Relaxed structures: Fd-3m Ge(110) on Pm-3m UO3(110)

1 cell of Ge(110) on 1 of UO3(110), with [1-10] along [001]; the film is strained by +3.2% and +3.2% in the plane and −1.6% along its normal. The learned potential PET-MAD placed the film on the substrate, for up to three pairs of terminations. DFT then relaxed up to 6 Å on each side of the interface, with the rest of the substrate held and the rest of the film rigid, and the same atoms of each slab alone.

The interface (Ge22H2O21U7), relaxed in r2SCAN+rVV10:
52
Lattice="4.1305 0 0 0 5.8415 0 0 0 56" pbc="T T F"
O 0.008 1.126 6.681
U 4.129 0.079 8.138
O 2.064 5.704 8.064
O 0.008 1.823 9.563
O 0 4.758 9.632
U 0.01 2.991 11.098
O 2.076 3.081 11.095
O 0 1.46 12.537
O 0 4.381 12.537
U 0 0 13.998
O 2.065 0 13.998
O 0 1.46 15.458
O 0 4.381 15.458
U 0 2.921 16.918
O 2.065 2.921 16.918
O 0 1.46 18.379
O 0 4.381 18.379
U 0 0 19.839
O 2.065 0 19.839
O 0 1.46 21.299
O 0 4.381 21.299
U 0.015 2.938 22.757
O 2.08 2.981 22.771
O 0.016 1.486 24.145
O 0.051 4.38 24.426
O 2.101 0.133 25.574
U 0.069 0.049 25.685
O 4.019 1.439 27.085
Ge 1.484 4.101 28.066
Ge 3.609 2.68 28.416
Ge 1.515 5.459 30.159
Ge 3.571 1.047 30.28
Ge 3.588 2.572 32.215
Ge 1.524 4.009 32.19
Ge 3.592 1.076 34.184
Ge 1.526 5.49 34.184
Ge 3.592 2.57 36.153
Ge 1.527 3.997 36.153
Ge 3.592 1.076 38.122
Ge 1.526 5.49 38.122
Ge 3.592 2.57 40.091
Ge 1.527 3.997 40.091
Ge 3.592 1.076 42.06
Ge 1.526 5.49 42.06
Ge 3.594 2.568 44.03
Ge 1.53 4.001 44.03
Ge 3.597 1.072 46
Ge 1.531 5.498 45.999
Ge 3.596 2.608 47.909
Ge 1.531 3.964 47.908
H 3.603 1.766 49.2
H 1.528 4.801 49.202

The strained slab of Fd-3m Ge(110) alone (Ge22H2), relaxed in r2SCAN+rVV10:
24
Lattice="4.1305 0 0 0 5.8415 0 0 0 34.56" pbc="T T F"
Ge 3.639 2.468 6.731
Ge 1.574 3.654 7.471
Ge 3.641 1.158 8.877
Ge 1.575 5.598 8.896
Ge 3.641 2.596 10.877
Ge 1.576 4.027 10.87
Ge 3.643 1.114 12.856
Ge 1.577 5.527 12.856
Ge 3.642 2.607 14.825
Ge 1.577 4.034 14.825
Ge 3.643 1.114 16.794
Ge 1.577 5.527 16.794
Ge 3.642 2.607 18.763
Ge 1.577 4.034 18.763
Ge 3.643 1.114 20.732
Ge 1.577 5.527 20.732
Ge 3.645 2.605 22.703
Ge 1.58 4.038 22.703
Ge 3.647 1.109 24.672
Ge 1.581 5.535 24.672
Ge 3.646 2.645 26.581
Ge 1.581 4.001 26.58
H 3.653 1.803 27.872
H 1.578 4.839 27.874
